Relaxed structures: In0.0625Ga0.9375As0.5Sb0.5/In0.0625Ga0.9375As on In0.1875Ga0.8125As(001)

Each layer is strained to the substrate's lattice, and an alloy is one quasirandom cell.

Bulk In0.0625Ga0.9375As0.5Sb0.5, strained in its (001) plane (8 As, 15 Ga, 1 In and 8 Sb atoms), relaxed in r2SCAN+rVV10:
32
Lattice="8.1077 0 0 0 8.1077 0 0 0 12.1138" pbc="T T T"
Ga 4.063 4.059 0.541
Ga 0.003 3.929 0.632
Ga 4.126 0.006 0.658
In 8.002 0.102 0.777
Sb 2.063 3.996 2.209
Sb 6.056 4.03 2.209
Sb 2.134 0.019 2.328
As 5.934 0.05 2.299
Ga 6.059 6.182 3.69
Ga 5.967 1.955 3.809
Ga 2.026 6.028 3.812
Ga 2.159 2.042 3.933
As 4.105 1.994 5.384
Sb 8.08 2.001 5.357
Sb 4.086 6.084 5.36
Sb 8.059 6.118 5.355
Ga 4.163 3.945 6.813
Ga 4.06 0.081 6.915
Ga 7.981 4.057 6.925
Ga 0.007 0.008 7.027
Sb 2.067 4.042 8.341
As 2.07 0.049 8.383
As 6.05 0.026 8.375
As 6.022 4.023 8.37
Ga 5.978 6.076 9.732
Ga 6.056 2.028 9.817
Ga 2.159 6.185 9.814
Ga 2.05 1.963 9.909
As 8.079 2.059 11.209
Sb 8.098 6.032 11.235
As 4.083 1.997 11.305
As 4.096 6.123 11.299

Bulk In0.0625Ga0.9375As, strained in its (001) plane (In0.0625Ga0.9375As), relaxed in r2SCAN+rVV10:
{"group": "P-4m2", "cell": {"a": 8.108, "c": 11.256}, "sites": [["As", "4j", 0, 0.25, 0.375], ["As", "4j", 0, 0.2611, 0.8677], ["As", "4k", 0.2499, 0.5, 0.1249], ["As", "4k", 0.2516, 0.5, 0.6228], ["Ga", "1b", 0.5, 0.5, 0], ["Ga", "1c", 0.5, 0.5, 0.5], ["Ga", "1d", 0, 0, 0.5], ["Ga", "2g", 0, 0.5, 0.4997], ["Ga", "2g", 0, 0.5, 0.9994], ["Ga", "8l", 0.252, 0.2521, 0.2522], ["In", "1a", 0, 0, 0]]}

A superlattice of the two layers (34 As, 44 Ga, 4 In and 14 Sb atoms), relaxed in r2SCAN:
96
Lattice="8.1077 0 0 0 8.1077 0 0 0 35.0546" pbc="T T T"
Ga 4.109 0.001 0.72
In 8.039 0.026 0.735
Ga 8.105 4.019 0.65
Ga 4.061 4.058 0.698
As 5.973 0.035 2.285
Sb 2.024 4.015 2.274
Sb 6.089 4.041 2.275
Sb 2.117 0.01 2.367
Ga 6.063 6.199 3.717
Ga 5.995 1.931 3.81
Ga 2.024 6.038 3.863
Ga 2.133 2.04 3.952
As 4.108 1.992 5.362
Sb 8.075 1.993 5.382
Sb 4.093 6.088 5.378
Sb 8.053 6.123 5.378
Ga 4.164 3.935 6.805
Ga 4.062 0.092 6.906
Ga 7.974 4.057 6.926
Ga 0.005 0.005 7.032
Sb 2.064 4.039 8.326
As 2.069 0.049 8.361
As 6.05 0.028 8.356
As 6.019 4.02 8.359
Ga 5.979 6.081 9.699
Ga 6.058 2.022 9.787
Ga 2.152 6.191 9.783
Ga 2.043 1.954 9.878
As 4.083 1.982 11.247
As 8.075 2.05 11.176
Sb 8.092 6.037 11.205
As 4.095 6.136 11.244
Ga 4.058 4.058 12.542
Ga 4.132 0.008 12.726
Ga -0.001 3.924 12.697
In 7.98 0.104 12.867
Sb 2.091 3.994 14.214
Sb 6.018 4.021 14.216
Sb 2.138 0.029 14.377
As 5.914 0.051 14.398
Ga 6.021 6.134 15.725
Ga 2.055 6.015 15.81
Ga 5.915 2 15.866
Ga 2.201 2.067 15.951
Sb 8.092 2.099 17.284
Sb 8.071 6.009 17.288
Sb 4.064 6.067 17.416
As 4.081 2.034 17.487
Ga 4.054 0.066 18.944
In 0.007 0.005 19.001
Ga 4.075 3.983 18.957
Ga 8.078 4.046 18.971
As 2.028 4.039 20.338
As 2.136 0.015 20.446
As 5.978 0.013 20.444
As 6.073 4.037 20.383
Ga 6.066 2.036 21.804
Ga 2.039 2.051 21.789
Ga 2.059 6.057 21.761
Ga 6.05 6.068 21.776
As 0.004 6.08 23.127
As 0.002 2.026 23.161
As 4.05 2.042 23.187
As 4.051 6.065 23.183
Ga 0.002 4.061 24.537
Ga 0.004 8.1 24.538
Ga 4.051 0 24.556
Ga 4.055 4.054 24.558
As 2.036 4.056 25.919
As 6.075 4.057 25.919
As 2.022 8.105 25.939
As 6.088 8.106 25.936
Ga 2.04 2.039 27.308
Ga 6.073 2.04 27.31
Ga 2.04 6.069 27.31
Ga 6.072 6.068 27.312
As 4.054 2.018 28.72
As 0.005 2.115 28.658
As 0.004 5.994 28.659
As 4.054 6.09 28.715
In 0.003 0.001 30.143
Ga 0.009 4.054 30.129
Ga 4.049 4.058 30.09
Ga 4.057 8.103 30.131
As 2.053 4.06 31.518
As 6.06 4.058 31.486
As 2.128 8.104 31.616
As 5.986 8.102 31.615
Ga 2.077 2.05 32.938
Ga 6.038 2.065 32.915
Ga 6.057 6.04 32.934
Ga 2.064 6.061 32.96
As 8.1 2.096 34.23
As 8.103 6.004 34.287
As 4.07 2.04 34.377
As 4.073 6.072 34.379
